Relaxed structures from a DFT study of the reaction Si2H6(g) → Si2H5* + H* (dissociative adsorption; Si2H5 goes to the Ga atom and H to the Si atom) at the two atoms of one dimer (bare Si and bare Ga) on clean Si(001)-2×1

They can include metastable forms and reference structures, such as a clean host or a free molecule. Learned potentials proposed many of the starting structures, and made any amorphous part.

A slab (GaH38Si113, net moment 1 μB), relaxed in r2SCAN+rVV10 with the first 64 atoms held:
152
Lattice="15.3748 0 0 0 15.3748 0 0 0 27.5" pbc="T T F"
H 1.922 0.789 6
H 5.766 0.789 6
H 9.609 0.789 6
H 13.453 0.789 6
H 1.922 3.055 6
H 5.766 3.055 6
H 9.609 3.055 6
H 13.453 3.055 6
H 1.922 4.633 6
H 5.766 4.633 6
H 9.609 4.633 6
H 13.453 4.633 6
H 1.922 6.899 6
H 5.766 6.899 6
H 9.609 6.899 6
H 13.453 6.899 6
H 1.922 8.476 6
H 5.766 8.476 6
H 9.609 8.476 6
H 13.453 8.476 6
H 1.922 10.742 6
H 5.766 10.742 6
H 9.609 10.742 6
H 13.453 10.742 6
H 1.922 12.32 6
H 5.766 12.32 6
H 9.609 12.32 6
H 13.453 12.32 6
H 1.922 14.586 6
H 5.766 14.586 6
H 9.609 14.586 6
H 13.453 14.586 6
Si 1.922 1.922 6.968
Si 5.766 1.922 6.968
Si 9.609 1.922 6.968
Si 13.453 1.922 6.968
Si 1.922 5.766 6.968
Si 5.766 5.766 6.968
Si 9.609 5.766 6.968
Si 13.453 5.766 6.968
Si 1.922 9.609 6.968
Si 5.766 9.609 6.968
Si 9.609 9.609 6.968
Si 13.453 9.609 6.968
Si 1.922 13.453 6.968
Si 5.766 13.453 6.968
Si 9.609 13.453 6.968
Si 13.453 13.453 6.968
Si 0 1.922 8.327
Si 3.844 1.922 8.327
Si 7.687 1.922 8.327
Si 11.531 1.922 8.327
Si 0 5.766 8.327
Si 3.844 5.766 8.327
Si 7.687 5.766 8.327
Si 11.531 5.766 8.327
Si 0 9.609 8.327
Si 3.844 9.609 8.327
Si 7.687 9.609 8.327
Si 11.531 9.609 8.327
Si 0 13.453 8.327
Si 3.844 13.453 8.327
Si 7.687 13.453 8.327
Si 11.531 13.453 8.327
Si 3.905 0.001 9.682
Si 7.671 0 9.687
Si 11.598 0 9.68
Si 15.359 0 9.685
Si 3.866 3.839 9.68
Si 7.631 3.845 9.691
Si 11.54 3.843 9.687
Si 15.323 3.838 9.673
Si 3.908 7.688 9.678
Si 7.666 7.688 9.688
Si 11.577 7.688 9.686
Si 15.355 7.688 9.685
Si 3.862 11.533 9.683
Si 7.631 11.529 9.692
Si 11.541 11.531 9.689
Si 15.322 11.536 9.674
Si 1.951 0 10.944
Si 9.645 0.001 10.938
Si 1.9 3.837 10.934
Si 1.953 7.69 10.933
Si 1.896 11.531 10.942
Si 9.581 3.856 10.971
Si 9.626 7.689 10.96
Si 9.581 11.517 10.973
Si 5.79 0.001 11.141
Si 13.482 0 11.142
Si 5.735 3.842 11.14
Si 13.435 3.824 11.113
Si 5.785 7.687 11.143
Si 13.468 7.691 11.132
Si 5.734 11.532 11.141
Si 13.436 11.55 11.117
Si 1.934 5.761 12.246
Si 1.917 1.923 12.271
Si 9.611 1.916 12.278
Si 9.579 5.784 12.306
Si 1.924 9.608 12.265
Si 9.58 9.591 12.314
Si 1.919 13.453 12.268
Si 9.61 13.459 12.276
Si 13.45 1.921 12.55
Si 13.478 5.741 12.5
Si 5.75 5.758 12.546
Si 5.749 9.614 12.546
Si 13.478 9.636 12.511
Si 5.757 13.457 12.548
Si 5.757 1.92 12.551
Si 13.451 13.455 12.551
Si 0.124 5.654 13.743
Si 3.73 1.821 13.809
Si 11.432 1.782 13.821
Si 0.099 2.036 13.807
Si 7.784 2.013 13.807
Si 7.759 5.708 13.815
Si 11.482 5.725 13.767
Si 3.725 5.887 13.802
Si 3.727 9.487 13.808
Si 0.115 9.717 13.777
Si 7.757 9.666 13.818
Si 11.483 9.655 13.78
Si 0.103 13.347 13.802
Si 7.783 13.364 13.804
Si 3.73 13.559 13.806
Si 11.429 13.594 13.818
Si 0.977 0.005 14.542
Si 8.687 0 14.549
Si 10.493 3.776 14.507
Si 2.845 3.857 14.529
Si 2.854 11.521 14.531
Si 10.486 11.604 14.512
Si 0.921 7.682 14.615
Ga 10.597 7.686 14.792
Si 8.198 7.686 14.999
Si 0.614 3.87 15.245
Si 8.284 3.85 15.228
Si 0.628 11.524 15.246
Si 8.275 11.528 15.228
Si 3.2 0.002 15.259
Si 10.915 0 15.298
Si 3.208 7.684 15.302
H 15.319 7.401 16.2
H 11.671 7.77 16.659
H 12.473 5.532 17.149
Si 12.527 6.945 17.589
Si 14.716 7.785 17.556
H 14.771 9.261 17.644
H 0.201 7.145 18.578
H 11.952 7.094 18.948

A slab (GaH38Si113, net moment 1 μB), relaxed in r2SCAN+rVV10 with the first 64 atoms held:
152
Lattice="15.3748 0 0 0 15.3748 0 0 0 27.5" pbc="T T F"
H 1.922 0.789 6
H 5.766 0.789 6
H 9.609 0.789 6
H 13.453 0.789 6
H 1.922 3.055 6
H 5.766 3.055 6
H 9.609 3.055 6
H 13.453 3.055 6
H 1.922 4.633 6
H 5.766 4.633 6
H 9.609 4.633 6
H 13.453 4.633 6
H 1.922 6.899 6
H 5.766 6.899 6
H 9.609 6.899 6
H 13.453 6.899 6
H 1.922 8.476 6
H 5.766 8.476 6
H 9.609 8.476 6
H 13.453 8.476 6
H 1.922 10.742 6
H 5.766 10.742 6
H 9.609 10.742 6
H 13.453 10.742 6
H 1.922 12.32 6
H 5.766 12.32 6
H 9.609 12.32 6
H 13.453 12.32 6
H 1.922 14.586 6
H 5.766 14.586 6
H 9.609 14.586 6
H 13.453 14.586 6
Si 1.922 1.922 6.968
Si 5.766 1.922 6.968
Si 9.609 1.922 6.968
Si 13.453 1.922 6.968
Si 1.922 5.766 6.968
Si 5.766 5.766 6.968
Si 9.609 5.766 6.968
Si 13.453 5.766 6.968
Si 1.922 9.609 6.968
Si 5.766 9.609 6.968
Si 9.609 9.609 6.968
Si 13.453 9.609 6.968
Si 1.922 13.453 6.968
Si 5.766 13.453 6.968
Si 9.609 13.453 6.968
Si 13.453 13.453 6.968
Si 0 1.922 8.327
Si 3.844 1.922 8.327
Si 7.687 1.922 8.327
Si 11.531 1.922 8.327
Si 0 5.766 8.327
Si 3.844 5.766 8.327
Si 7.687 5.766 8.327
Si 11.531 5.766 8.327
Si 0 9.609 8.327
Si 3.844 9.609 8.327
Si 7.687 9.609 8.327
Si 11.531 9.609 8.327
Si 0 13.453 8.327
Si 3.844 13.453 8.327
Si 7.687 13.453 8.327
Si 11.531 13.453 8.327
Si 3.904 0 9.68
Si 7.673 0 9.685
Si 11.599 0 9.682
Si 15.357 0 9.687
Si 3.861 3.84 9.678
Si 7.635 3.846 9.689
Si 11.545 3.844 9.69
Si 15.322 3.838 9.675
Si 3.906 7.687 9.677
Si 7.667 7.688 9.687
Si 11.578 7.688 9.688
Si 15.353 7.687 9.686
Si 3.86 11.535 9.679
Si 7.632 11.529 9.689
Si 11.545 11.531 9.691
Si 15.322 11.536 9.676
Si 1.95 0 10.944
Si 9.645 0.001 10.938
Si 1.898 3.841 10.939
Si 1.952 7.687 10.934
Si 1.897 11.533 10.941
Si 9.584 3.858 10.971
Si 9.626 7.691 10.962
Si 9.582 11.521 10.97
Si 13.482 0 11.149
Si 5.735 3.839 11.129
Si 13.438 3.824 11.123
Si 5.785 7.688 11.136
Si 13.468 7.688 11.138
Si 5.732 11.534 11.13
Si 13.438 11.549 11.124
Si 5.791 15.373 11.134
Si 1.921 1.922 12.27
Si 9.609 1.918 12.279
Si 1.927 5.763 12.255
Si 9.577 5.786 12.313
Si 1.926 9.611 12.257
Si 9.575 9.596 12.313
Si 1.919 13.454 12.27
Si 9.607 13.46 12.278
Si 5.759 1.918 12.537
Si 13.484 5.741 12.514
Si 5.747 5.755 12.53
Si 5.744 9.619 12.533
Si 13.485 9.632 12.518
Si 5.755 13.454 12.539
Si 13.452 1.92 12.561
Si 13.451 13.455 12.561
Si 3.741 1.814 13.8
Si 11.426 1.778 13.827
Si 0.109 2.03 13.812
Si 7.777 2.016 13.799
Si 0.129 5.661 13.769
Si 7.745 5.7 13.808
Si 11.487 5.715 13.784
Si 3.734 5.887 13.792
Si 3.729 9.486 13.797
Si 0.132 9.71 13.775
Si 7.743 9.675 13.81
Si 11.485 9.662 13.785
Si 0.107 13.343 13.812
Si 7.775 13.355 13.798
Si 3.734 13.553 13.802
Si 11.423 13.593 13.825
Si 10.476 3.77 14.506
Si 2.871 3.854 14.518
Si 2.857 11.517 14.529
Si 10.472 11.603 14.512
Si 1 15.373 14.54
Si 8.658 15.373 14.548
Si 0.932 7.683 14.658
Ga 10.534 7.689 14.708
Si 8.159 7.687 14.982
Si 8.266 3.848 15.231
Si 0.649 3.86 15.244
Si 8.261 11.526 15.236
Si 3.244 7.683 15.3
Si 0.632 11.514 15.25
Si 3.225 15.373 15.257
Si 10.884 15.372 15.298
H 13.461 8.499 16.057
H 13.148 4.859 16.422
H 0.3 7.551 16.361
Si 14.296 7.76 17.036
Si 13.397 5.681 17.628
H 14.615 8.629 18.194
H 12.1 5.99 18.289
H 14.296 4.99 18.578

A slab (GaH38Si113, net moment 1 μB), relaxed in r2SCAN+rVV10 with the first 64 atoms held:
152
Lattice="15.3748 0 0 0 15.3748 0 0 0 27.5" pbc="T T F"
H 1.922 0.789 6
H 5.766 0.789 6
H 9.609 0.789 6
H 13.453 0.789 6
H 1.922 3.055 6
H 5.766 3.055 6
H 9.609 3.055 6
H 13.453 3.055 6
H 1.922 4.633 6
H 5.766 4.633 6
H 9.609 4.633 6
H 13.453 4.633 6
H 1.922 6.899 6
H 5.766 6.899 6
H 9.609 6.899 6
H 13.453 6.899 6
H 1.922 8.476 6
H 5.766 8.476 6
H 9.609 8.476 6
H 13.453 8.476 6
H 1.922 10.742 6
H 5.766 10.742 6
H 9.609 10.742 6
H 13.453 10.742 6
H 1.922 12.32 6
H 5.766 12.32 6
H 9.609 12.32 6
H 13.453 12.32 6
H 1.922 14.586 6
H 5.766 14.586 6
H 9.609 14.586 6
H 13.453 14.586 6
Si 1.922 1.922 6.968
Si 5.766 1.922 6.968
Si 9.609 1.922 6.968
Si 13.453 1.922 6.968
Si 1.922 5.766 6.968
Si 5.766 5.766 6.968
Si 9.609 5.766 6.968
Si 13.453 5.766 6.968
Si 1.922 9.609 6.968
Si 5.766 9.609 6.968
Si 9.609 9.609 6.968
Si 13.453 9.609 6.968
Si 1.922 13.453 6.968
Si 5.766 13.453 6.968
Si 9.609 13.453 6.968
Si 13.453 13.453 6.968
Si 0 1.922 8.327
Si 3.844 1.922 8.327
Si 7.687 1.922 8.327
Si 11.531 1.922 8.327
Si 0 5.766 8.327
Si 3.844 5.766 8.327
Si 7.687 5.766 8.327
Si 11.531 5.766 8.327
Si 0 9.609 8.327
Si 3.844 9.609 8.327
Si 7.687 9.609 8.327
Si 11.531 9.609 8.327
Si 0 13.453 8.327
Si 3.844 13.453 8.327
Si 7.687 13.453 8.327
Si 11.531 13.453 8.327
Si 3.908 -0.001 9.682
Si 7.672 0 9.685
Si 11.597 -0.001 9.681
Si 15.359 0 9.687
Si 3.864 3.842 9.682
Si 7.637 3.846 9.692
Si 11.542 3.844 9.69
Si 15.317 3.839 9.674
Si 3.907 7.687 9.68
Si 7.666 7.686 9.687
Si 11.578 7.687 9.687
Si 15.354 7.687 9.686
Si 3.862 11.534 9.68
Si 7.63 11.531 9.686
Si 11.541 11.532 9.687
Si 15.317 11.537 9.671
Si 1.955 0 10.943
Si 9.644 0 10.939
Si 1.894 3.842 10.935
Si 1.952 7.688 10.937
Si 1.893 11.536 10.933
Si 9.585 3.859 10.977
Si 9.625 7.683 10.959
Si 9.578 11.52 10.963
Si 13.482 0.001 11.143
Si 5.739 3.841 11.137
Si 13.434 3.827 11.123
Si 5.787 7.688 11.143
Si 13.47 7.685 11.136
Si 5.735 11.534 11.134
Si 13.435 11.549 11.117
Si 5.793 15.373 11.141
Si 1.921 1.924 12.267
Si 9.611 1.915 12.278
Si 1.924 5.764 12.261
Si 9.588 5.784 12.318
Si 1.922 9.615 12.257
Si 9.57 9.594 12.292
Si 1.918 13.45 12.269
Si 9.607 13.458 12.274
Si 5.764 1.919 12.546
Si 13.476 5.742 12.519
Si 5.763 5.756 12.543
Si 5.76 9.621 12.541
Si 13.475 9.633 12.507
Si 5.764 13.452 12.549
Si 13.449 1.919 12.554
Si 13.45 13.454 12.551
Si 11.461 9.648 13.743
Si 3.738 1.817 13.802
Si 11.427 1.779 13.822
Si 0.106 2.027 13.802
Si 7.787 2.013 13.806
Si 0.11 5.646 13.793
Si 7.767 5.709 13.82
Si 11.482 5.736 13.794
Si 3.738 5.87 13.793
Si 3.735 9.509 13.791
Si 0.108 9.722 13.784
Si 7.765 9.673 13.813
Si 0.102 13.342 13.805
Si 7.788 13.349 13.81
Si 3.735 13.555 13.805
Si 11.425 13.593 13.81
Si 2.85 3.845 14.535
Si 10.496 3.777 14.516
Si 0.983 7.685 14.512
Si 2.846 11.529 14.543
Si 10.496 11.599 14.514
Si 0.99 15.372 14.535
Si 8.675 15.368 14.55
Ga 10.606 7.701 14.835
Si 8.201 7.694 14.994
Si 8.287 3.848 15.23
Si 3.202 7.69 15.241
Si 3.213 0 15.256
Si 0.625 3.841 15.265
Si 0.612 11.523 15.267
Si 8.28 11.52 15.251
Si 10.904 15.368 15.295
H 13.626 8.26 16.115
H 12.086 11.556 16.525
H 11.311 7.827 16.683
Si 12.608 8.464 17.176
Si 12.223 10.705 17.743
H 12.962 7.658 18.371
H 10.972 10.789 18.534
H 13.373 11.186 18.546

A slab (GaH32Si111, net moment 1 μB), relaxed in r2SCAN+rVV10 with the first 64 atoms held:
144
Lattice="15.3748 0 0 0 15.3748 0 0 0 27.5" pbc="T T F"
H 1.922 0.789 6
H 5.766 0.789 6
H 9.609 0.789 6
H 13.453 0.789 6
H 1.922 3.055 6
H 5.766 3.055 6
H 9.609 3.055 6
H 13.453 3.055 6
H 1.922 4.633 6
H 5.766 4.633 6
H 9.609 4.633 6
H 13.453 4.633 6
H 1.922 6.899 6
H 5.766 6.899 6
H 9.609 6.899 6
H 13.453 6.899 6
H 1.922 8.476 6
H 5.766 8.476 6
H 9.609 8.476 6
H 13.453 8.476 6
H 1.922 10.742 6
H 5.766 10.742 6
H 9.609 10.742 6
H 13.453 10.742 6
H 1.922 12.32 6
H 5.766 12.32 6
H 9.609 12.32 6
H 13.453 12.32 6
H 1.922 14.586 6
H 5.766 14.586 6
H 9.609 14.586 6
H 13.453 14.586 6
Si 1.922 1.922 6.968
Si 5.766 1.922 6.968
Si 9.609 1.922 6.968
Si 13.453 1.922 6.968
Si 1.922 5.766 6.968
Si 5.766 5.766 6.968
Si 9.609 5.766 6.968
Si 13.453 5.766 6.968
Si 1.922 9.609 6.968
Si 5.766 9.609 6.968
Si 9.609 9.609 6.968
Si 13.453 9.609 6.968
Si 1.922 13.453 6.968
Si 5.766 13.453 6.968
Si 9.609 13.453 6.968
Si 13.453 13.453 6.968
Si 0 1.922 8.327
Si 3.844 1.922 8.327
Si 7.687 1.922 8.327
Si 11.531 1.922 8.327
Si 0 5.766 8.327
Si 3.844 5.766 8.327
Si 7.687 5.766 8.327
Si 11.531 5.766 8.327
Si 0 9.609 8.327
Si 3.844 9.609 8.327
Si 7.687 9.609 8.327
Si 11.531 9.609 8.327
Si 0 13.453 8.327
Si 3.844 13.453 8.327
Si 7.687 13.453 8.327
Si 11.531 13.453 8.327
Si 3.908 0 9.679
Si 7.672 0 9.685
Si 11.599 0 9.68
Si 15.359 0 9.686
Si 3.861 3.841 9.68
Si 7.634 3.846 9.69
Si 11.542 3.844 9.69
Si 15.319 3.838 9.672
Si 3.906 7.687 9.679
Si 7.668 7.687 9.689
Si 11.578 7.687 9.69
Si 15.353 7.687 9.686
Si 3.861 11.534 9.68
Si 7.634 11.529 9.69
Si 11.543 11.53 9.689
Si 15.319 11.537 9.672
Si 1.955 0 10.939
Si 9.646 -0.001 10.937
Si 1.893 3.841 10.936
Si 1.95 7.687 10.936
Si 1.893 11.533 10.936
Si 9.583 3.857 10.973
Si 9.627 7.687 10.966
Si 9.584 11.516 10.972
Si 5.792 0 11.138
Si 13.482 0 11.143
Si 5.734 3.839 11.133
Si 13.437 3.826 11.119
Si 5.785 7.688 11.14
Si 13.47 7.688 11.139
Si 5.734 11.536 11.133
Si 13.436 11.55 11.119
Si 1.921 1.922 12.265
Si 9.612 1.914 12.277
Si 1.922 5.763 12.26
Si 9.58 5.782 12.318
Si 1.922 9.611 12.26
Si 9.581 9.592 12.319
Si 1.921 13.453 12.265
Si 9.612 13.458 12.275
Si 5.759 1.919 12.544
Si 13.483 5.739 12.514
Si 5.752 5.754 12.536
Si 5.753 9.622 12.536
Si 13.482 9.636 12.514
Si 5.76 13.457 12.544
Si 13.451 1.92 12.553
Si 13.451 13.455 12.553
Si 3.735 1.816 13.803
Si 11.429 1.781 13.82
Si 0.107 2.028 13.802
Si 7.783 2.014 13.802
Si 0.112 5.648 13.794
Si 7.75 5.701 13.814
Si 11.492 5.715 13.79
Si 3.733 5.871 13.793
Si 3.733 9.507 13.792
Si 0.112 9.725 13.794
Si 7.75 9.675 13.815
Si 11.492 9.662 13.791
Si 0.107 13.346 13.802
Si 7.784 13.361 13.8
Si 3.736 13.562 13.803
Si 11.428 13.595 13.82
Si 0.993 -0.001 14.536
Si 8.679 0.001 14.546
Si 2.848 3.845 14.533
Si 10.484 3.771 14.512
Si 0.982 7.687 14.522
Si 2.848 11.533 14.533
Si 10.483 11.606 14.512
Ga 10.546 7.689 14.716
Si 8.171 7.688 14.987
Si 8.275 3.847 15.23
Si 3.205 7.689 15.245
Si 8.274 11.53 15.231
Si 3.215 0.001 15.263
Si 10.905 0.001 15.297
Si 0.625 3.841 15.263
Si 0.626 11.533 15.263

A slab (GaH38Si113, net moment 1 μB), relaxed in r2SCAN+rVV10 with the first 64 atoms held:
152
Lattice="15.3748 0 0 0 15.3748 0 0 0 27.5" pbc="T T F"
H 1.922 0.789 6
H 5.766 0.789 6
H 9.609 0.789 6
H 13.453 0.789 6
H 1.922 3.055 6
H 5.766 3.055 6
H 9.609 3.055 6
H 13.453 3.055 6
H 1.922 4.633 6
H 5.766 4.633 6
H 9.609 4.633 6
H 13.453 4.633 6
H 1.922 6.899 6
H 5.766 6.899 6
H 9.609 6.899 6
H 13.453 6.899 6
H 1.922 8.476 6
H 5.766 8.476 6
H 9.609 8.476 6
H 13.453 8.476 6
H 1.922 10.742 6
H 5.766 10.742 6
H 9.609 10.742 6
H 13.453 10.742 6
H 1.922 12.32 6
H 5.766 12.32 6
H 9.609 12.32 6
H 13.453 12.32 6
H 1.922 14.586 6
H 5.766 14.586 6
H 9.609 14.586 6
H 13.453 14.586 6
Si 1.922 1.922 6.968
Si 5.766 1.922 6.968
Si 9.609 1.922 6.968
Si 13.453 1.922 6.968
Si 1.922 5.766 6.968
Si 5.766 5.766 6.968
Si 9.609 5.766 6.968
Si 13.453 5.766 6.968
Si 1.922 9.609 6.968
Si 5.766 9.609 6.968
Si 9.609 9.609 6.968
Si 13.453 9.609 6.968
Si 1.922 13.453 6.968
Si 5.766 13.453 6.968
Si 9.609 13.453 6.968
Si 13.453 13.453 6.968
Si 0 1.922 8.327
Si 3.844 1.922 8.327
Si 7.687 1.922 8.327
Si 11.531 1.922 8.327
Si 0 5.766 8.327
Si 3.844 5.766 8.327
Si 7.687 5.766 8.327
Si 11.531 5.766 8.327
Si 0 9.609 8.327
Si 3.844 9.609 8.327
Si 7.687 9.609 8.327
Si 11.531 9.609 8.327
Si 0 13.453 8.327
Si 3.844 13.453 8.327
Si 7.687 13.453 8.327
Si 11.531 13.453 8.327
Si 7.672 0.004 9.69
Si 11.596 0.002 9.681
Si 3.863 3.842 9.682
Si 7.628 3.845 9.689
Si 11.545 3.843 9.684
Si 15.325 3.84 9.674
Si 3.903 7.69 9.677
Si 7.664 7.686 9.692
Si 11.585 7.686 9.683
Si 15.36 7.69 9.681
Si 3.863 11.531 9.689
Si 7.628 11.529 9.696
Si 11.538 11.534 9.692
Si 15.32 11.534 9.679
Si 3.901 15.372 9.674
Si 15.363 15.373 9.676
Si 1.901 3.845 10.941
Si 1.953 7.693 10.938
Si 1.896 11.524 10.948
Si 1.95 15.373 10.936
Si 9.645 0.004 10.951
Si 9.582 3.873 10.958
Si 9.633 7.7 10.955
Si 9.577 11.515 10.975
Si 13.436 3.831 11.114
Si 5.735 3.854 11.144
Si 5.778 7.698 11.141
Si 13.479 7.699 11.125
Si 13.431 11.538 11.123
Si 5.782 15.359 11.129
Si 13.489 15.363 11.127
Si 5.735 11.515 11.155
Si 1.919 1.919 12.261
Si 9.628 1.951 12.281
Si 1.926 5.768 12.255
Si 9.594 5.779 12.299
Si 1.919 9.607 12.277
Si 9.588 9.597 12.313
Si 1.923 13.455 12.261
Si 9.611 13.461 12.288
Si 5.714 1.908 12.52
Si 13.48 1.907 12.524
Si 13.477 5.755 12.491
Si 13.452 9.629 12.525
Si 13.456 13.452 12.544
Si 5.723 5.779 12.551
Si 5.757 9.599 12.581
Si 5.752 13.447 12.551
Si 0.116 5.668 13.739
Si 11.48 1.743 13.803
Si 3.714 1.813 13.811
Si 7.74 1.91 13.752
Si 0.111 2.028 13.8
Si 7.752 5.835 13.788
Si 11.483 5.849 13.751
Si 3.703 5.903 13.827
Si 3.716 9.47 13.831
Si 7.797 9.626 13.827
Si 11.452 9.553 13.797
Si 0.102 9.708 13.768
Si 7.773 13.322 13.82
Si 0.107 13.35 13.794
Si 3.726 13.554 13.804
Si 11.437 13.559 13.813
Si 0.991 -0.001 14.539
Si 10.728 3.808 14.461
Si 2.837 3.859 14.521
Si 2.847 11.513 14.521
Si 10.526 11.545 14.511
Si 8.701 15.315 14.551
Si 0.834 7.684 14.707
Si 8.431 3.852 14.84
Si 8.343 7.708 15.094
Si 0.608 3.868 15.225
Ga 10.804 7.688 15.213
Si 0.626 11.524 15.222
Si 8.311 11.493 15.223
Si 3.168 7.687 15.348
Si 3.212 15.368 15.269
Si 10.928 15.352 15.286
H 15.194 7.403 16.149
H 7.613 7.677 16.397
H 14.527 9.542 17.013
Si 12.077 7.425 17.231
Si 14.332 8.094 17.267
H 12.087 6.017 17.725
H 11.614 8.273 18.373
H 15.095 7.698 18.478

A slab (GaH38Si113, net moment 1 μB), relaxed in r2SCAN+rVV10 with the first 64 atoms held:
152
Lattice="15.3748 0 0 0 15.3748 0 0 0 27.5" pbc="T T F"
H 1.922 0.789 6
H 5.766 0.789 6
H 9.609 0.789 6
H 13.453 0.789 6
H 1.922 3.055 6
H 5.766 3.055 6
H 9.609 3.055 6
H 13.453 3.055 6
H 1.922 4.633 6
H 5.766 4.633 6
H 9.609 4.633 6
H 13.453 4.633 6
H 1.922 6.899 6
H 5.766 6.899 6
H 9.609 6.899 6
H 13.453 6.899 6
H 1.922 8.476 6
H 5.766 8.476 6
H 9.609 8.476 6
H 13.453 8.476 6
H 1.922 10.742 6
H 5.766 10.742 6
H 9.609 10.742 6
H 13.453 10.742 6
H 1.922 12.32 6
H 5.766 12.32 6
H 9.609 12.32 6
H 13.453 12.32 6
H 1.922 14.586 6
H 5.766 14.586 6
H 9.609 14.586 6
H 13.453 14.586 6
Si 1.922 1.922 6.968
Si 5.766 1.922 6.968
Si 9.609 1.922 6.968
Si 13.453 1.922 6.968
Si 1.922 5.766 6.968
Si 5.766 5.766 6.968
Si 9.609 5.766 6.968
Si 13.453 5.766 6.968
Si 1.922 9.609 6.968
Si 5.766 9.609 6.968
Si 9.609 9.609 6.968
Si 13.453 9.609 6.968
Si 1.922 13.453 6.968
Si 5.766 13.453 6.968
Si 9.609 13.453 6.968
Si 13.453 13.453 6.968
Si 0 1.922 8.327
Si 3.844 1.922 8.327
Si 7.687 1.922 8.327
Si 11.531 1.922 8.327
Si 0 5.766 8.327
Si 3.844 5.766 8.327
Si 7.687 5.766 8.327
Si 11.531 5.766 8.327
Si 0 9.609 8.327
Si 3.844 9.609 8.327
Si 7.687 9.609 8.327
Si 11.531 9.609 8.327
Si 0 13.453 8.327
Si 3.844 13.453 8.327
Si 7.687 13.453 8.327
Si 11.531 13.453 8.327
Si 3.901 0.004 9.674
Si 15.363 0.003 9.676
Si 3.865 3.842 9.687
Si 7.625 3.845 9.693
Si 11.536 3.84 9.691
Si 15.321 3.841 9.676
Si 3.903 7.687 9.677
Si 7.664 7.69 9.692
Si 11.585 7.691 9.683
Si 15.36 7.686 9.681
Si 3.861 11.531 9.684
Si 7.63 11.529 9.692
Si 11.547 11.531 9.685
Si 15.324 11.534 9.676
Si 7.672 15.371 9.69
Si 11.595 15.373 9.682
Si 1.95 0.007 10.936
Si 1.898 3.845 10.942
Si 1.953 7.688 10.938
Si 1.899 11.525 10.947
Si 9.573 3.853 10.97
Si 9.633 7.673 10.953
Si 9.586 11.496 10.962
Si 9.646 15.368 10.953
Si 5.782 0.02 11.13
Si 13.489 0.015 11.127
Si 13.431 3.835 11.117
Si 5.778 7.677 11.142
Si 13.479 7.682 11.124
Si 5.735 11.52 11.145
Si 13.436 11.543 11.119
Si 5.734 3.86 11.154
Si 1.918 1.923 12.269
Si 9.608 1.911 12.29
Si 1.926 5.766 12.26
Si 9.582 5.772 12.302
Si 1.918 9.605 12.272
Si 9.6 9.589 12.306
Si 9.63 13.42 12.283
Si 1.924 13.459 12.253
Si 13.456 1.927 12.544
Si 13.452 5.747 12.512
Si 13.476 9.621 12.504
Si 5.715 13.469 12.517
Si 13.481 13.472 12.524
Si 5.751 1.931 12.555
Si 5.757 5.774 12.58
Si 5.724 9.594 12.554
Si 0.108 5.667 13.738
Si 7.74 13.469 13.75
Si 3.723 1.827 13.811
Si 11.437 1.822 13.812
Si 0.1 2.042 13.806
Si 7.771 2.058 13.825
Si 7.797 5.746 13.824
Si 11.45 5.825 13.774
Si 3.713 5.901 13.825
Si 3.705 9.468 13.833
Si 7.754 9.538 13.792
Si 11.484 9.53 13.771
Si 0.108 9.708 13.767
Si 0.117 13.365 13.788
Si 3.716 13.569 13.804
Si 11.482 13.639 13.806
Si 0.991 0.018 14.539
Si 8.699 0.065 14.55
Si 10.528 3.839 14.504
Si 2.835 3.865 14.528
Si 2.849 11.519 14.515
Si 10.726 11.577 14.467
Si 0.832 7.681 14.707
Si 8.428 11.528 14.84
Si 8.345 7.662 15.093
Si 0.606 3.878 15.232
Si 8.314 3.886 15.226
Ga 10.806 7.68 15.212
Si 0.627 11.533 15.214
Si 3.212 0.009 15.27
Si 10.927 0.031 15.285
Si 3.167 7.681 15.347
H 15.185 7.407 16.14
H 7.615 7.688 16.396
H 14.59 9.546 17.051
Si 12.073 7.498 17.243
Si 14.348 8.1 17.276
H 12.047 6.114 17.797
H 11.627 8.405 18.345
H 15.103 7.653 18.474
